Relaxed surfaces of Sc4CoZn3 (Im-3m)

Miller indices refer to the conventional cell with roughly a = 6.6 Å. A slab's termination, or an adsorbate's site, needn't be the most stable one. Unless it was free, the lattice is the bulk crystal's, which may come from another functional.

A (110) slab (12 Co, 48 Sc and 36 Zn atoms), relaxed in r2SCAN with the first 32 atoms held:
96
Lattice="9.3169 0 0 0 13.176 0 0 0 26.5461" pbc="T T F"
Zn 2.329 0 12.108
Zn 6.988 0 12.108
Sc 0 1.647 12.108
Sc 4.658 1.647 12.108
Zn 2.329 3.294 12.108
Zn 6.988 3.294 12.108
Sc 0 4.941 12.108
Sc 4.658 4.941 12.108
Zn 2.329 6.588 12.108
Zn 6.988 6.588 12.108
Sc 0 8.235 12.108
Sc 4.658 8.235 12.108
Zn 2.329 9.882 12.108
Zn 6.988 9.882 12.108
Sc 0 11.529 12.108
Sc 4.658 11.529 12.108
Zn 0 0 14.438
Co 4.658 0 14.438
Sc 2.329 1.647 14.438
Sc 6.988 1.647 14.438
Co 0 3.294 14.438
Zn 4.658 3.294 14.438
Sc 2.329 4.941 14.438
Sc 6.988 4.941 14.438
Zn 0 6.588 14.438
Co 4.658 6.588 14.438
Sc 2.329 8.235 14.438
Sc 6.988 8.235 14.438
Co 0 9.882 14.438
Zn 4.658 9.882 14.438
Sc 2.329 11.529 14.438
Sc 6.988 11.529 14.438
Sc 0 1.604 7.482
Sc 4.658 1.69 7.482
Zn 2.319 3.32 7.524
Zn 6.998 3.32 7.524
Sc 4.658 4.9 7.472
Sc 0 4.982 7.472
Zn 2.339 6.562 7.524
Zn 6.977 6.562 7.524
Sc 0 8.192 7.482
Sc 4.658 8.278 7.482
Zn 2.319 9.908 7.524
Zn 6.998 9.908 7.524
Sc 4.658 11.488 7.472
Sc 0 11.57 7.472
Zn 2.339 13.15 7.524
Zn 6.977 13.15 7.524
Co 0 0.008 9.671
Zn 4.658 0.004 9.748
Zn 0 3.29 9.748
Co 4.658 3.286 9.671
Co 0 6.596 9.671
Zn 4.658 6.592 9.748
Zn 0 9.878 9.748
Co 4.658 9.874 9.671
Sc 2.329 1.647 9.78
Sc 6.988 1.647 9.78
Sc 2.329 4.941 9.787
Sc 6.988 4.941 9.787
Sc 2.329 8.235 9.78
Sc 6.988 8.235 9.78
Sc 2.329 11.529 9.787
Sc 6.988 11.529 9.787
Sc 0 1.645 16.755
Sc 4.658 1.649 16.755
Sc 0 4.943 16.758
Sc 4.658 4.939 16.758
Sc 0 8.233 16.755
Sc 4.658 8.237 16.755
Sc 0 11.531 16.758
Sc 4.658 11.527 16.758
Zn 2.326 0 16.855
Zn 6.991 0 16.855
Zn 2.333 3.294 16.855
Zn 6.984 3.294 16.855
Zn 2.326 6.588 16.855
Zn 6.991 6.588 16.855
Zn 2.333 9.882 16.855
Zn 6.984 9.882 16.855
Co 4.658 3.296 18.759
Co 0 6.586 18.759
Co 4.658 9.884 18.759
Co 0 13.174 18.759
Zn 4.658 0.001 18.993
Zn 0 3.293 18.993
Zn 4.658 6.589 18.993
Zn 0 9.881 18.993
Sc 2.329 1.647 19.185
Sc 6.988 1.647 19.185
Sc 2.329 4.941 19.176
Sc 6.988 4.941 19.176
Sc 2.329 8.235 19.185
Sc 6.988 8.235 19.185
Sc 2.329 11.529 19.176
Sc 6.988 11.529 19.176

A (100) slab (8 Co, 32 Sc and 24 Zn atoms), relaxed in r2SCAN with the first 32 atoms held:
64
Lattice="9.3169 0 0 0 9.3169 0 0 0 26.429" pbc="T T F"
Sc 2.329 0 10.744
Sc 6.988 0 10.744
Sc 0 2.329 10.744
Sc 4.658 2.329 10.744
Sc 2.329 4.658 10.744
Sc 6.988 4.658 10.744
Sc 0 6.988 10.744
Sc 4.658 6.988 10.744
Zn 0 0 12.391
Co 4.658 0 12.391
Zn 2.329 2.329 12.391
Zn 6.988 2.329 12.391
Co 0 4.658 12.391
Zn 4.658 4.658 12.391
Zn 2.329 6.988 12.391
Zn 6.988 6.988 12.391
Sc 2.329 0 14.038
Sc 6.988 0 14.038
Sc 0 2.329 14.038
Sc 4.658 2.329 14.038
Sc 2.329 4.658 14.038
Sc 6.988 4.658 14.038
Sc 0 6.988 14.038
Sc 4.658 6.988 14.038
Co 0 0 15.685
Zn 4.658 0 15.685
Zn 2.329 2.329 15.685
Zn 6.988 2.329 15.685
Zn 0 4.658 15.685
Co 4.658 4.658 15.685
Zn 2.329 6.988 15.685
Zn 6.988 6.988 15.685
Sc 2.272 0 7.557
Sc 7.045 0 7.557
Sc 0 2.27 7.556
Sc 4.658 2.388 7.556
Sc 2.386 4.658 7.557
Sc 6.93 4.658 7.557
Sc 4.658 6.928 7.556
Sc 0 7.047 7.556
Co 0 0 8.993
Co 4.658 4.658 8.993
Zn 4.658 0 9.054
Zn 2.329 2.329 9.061
Zn 6.988 2.329 9.061
Zn 0 4.658 9.054
Zn 2.329 6.988 9.061
Zn 6.988 6.988 9.061
Sc 2.331 0 17.378
Sc 6.985 0 17.378
Sc 0 2.326 17.384
Sc 4.658 2.333 17.384
Sc 2.327 4.658 17.378
Sc 6.99 4.658 17.378
Sc 0 6.991 17.384
Sc 4.658 6.984 17.384
Co 4.658 0 18.577
Co 0 4.658 18.577
Zn 0 0 19.044
Zn 2.329 2.329 19.031
Zn 6.988 2.329 19.031
Zn 4.658 4.658 19.044
Zn 2.329 6.988 19.031
Zn 6.988 6.988 19.031

A (111) slab (8 Co, 32 Sc and 24 Zn atoms, net moment 0.6 μB), relaxed in r2SCAN with the first 28 atoms held:
64
Lattice="9.3169 0 0 4.6584 8.0686 0 0 0 30.1144" pbc="T T F"
Sc 2.329 1.345 12.204
Sc 6.988 1.345 12.204
Sc 4.658 5.379 12.204
Sc 9.317 5.379 12.204
Co 0 0 13.155
Zn 4.658 0 13.155
Zn 2.329 4.034 13.155
Zn 6.988 4.034 13.155
Sc 4.658 2.69 14.106
Sc 9.317 2.69 14.106
Sc 6.988 6.724 14.106
Sc 11.646 6.724 14.106
Zn 2.329 1.345 15.057
Zn 6.988 1.345 15.057
Zn 4.658 5.379 15.057
Co 9.317 5.379 15.057
Sc 0 0 16.008
Sc 4.658 0 16.008
Sc 2.329 4.034 16.008
Sc 6.988 4.034 16.008
Co 4.658 2.69 16.959
Zn 9.317 2.69 16.959
Zn 6.988 6.724 16.959
Zn 11.646 6.724 16.959
Sc 2.329 1.345 17.91
Sc 6.988 1.345 17.91
Sc 4.658 5.379 17.91
Sc 9.317 5.379 17.91
Zn 4.658 0.115 7.646
Sc 7.278 6.41 8.401
Sc 11.356 6.41 8.401
Sc 4.658 2.836 8.482
Sc 9.317 3.137 8.479
Zn 2.39 1.311 9.233
Zn 6.926 1.311 9.233
Zn 4.658 5.459 9.379
Co 9.317 5.399 9.636
Sc 4.658 0.032 10.319
Sc 9.317 0.066 10.295
Sc 2.353 3.99 10.333
Sc 6.963 3.99 10.333
Co 4.658 2.694 11.172
Zn 6.974 6.722 11.177
Zn 11.66 6.722 11.177
Zn 9.317 2.711 11.271
Co 9.317 0.027 18.812
Zn 7.03 4.042 18.829
Zn 11.604 4.042 18.829
Zn 9.317 8.055 18.951
Sc 9.317 2.669 19.747
Sc 4.658 2.789 19.772
Sc 6.904 6.683 19.802
Sc 11.73 6.683 19.802
Co 9.317 5.394 20.565
Zn 2.465 1.311 20.872
Zn 6.852 1.311 20.872
Zn 4.658 5.325 21.351
Sc 9.317 0.182 21.556
Sc 7.235 3.975 21.665
Sc 11.399 3.975 21.665
Sc 9.317 7.903 21.746
Co 4.658 2.725 22.175
Zn 6.857 6.661 22.406
Zn 11.777 6.661 22.406
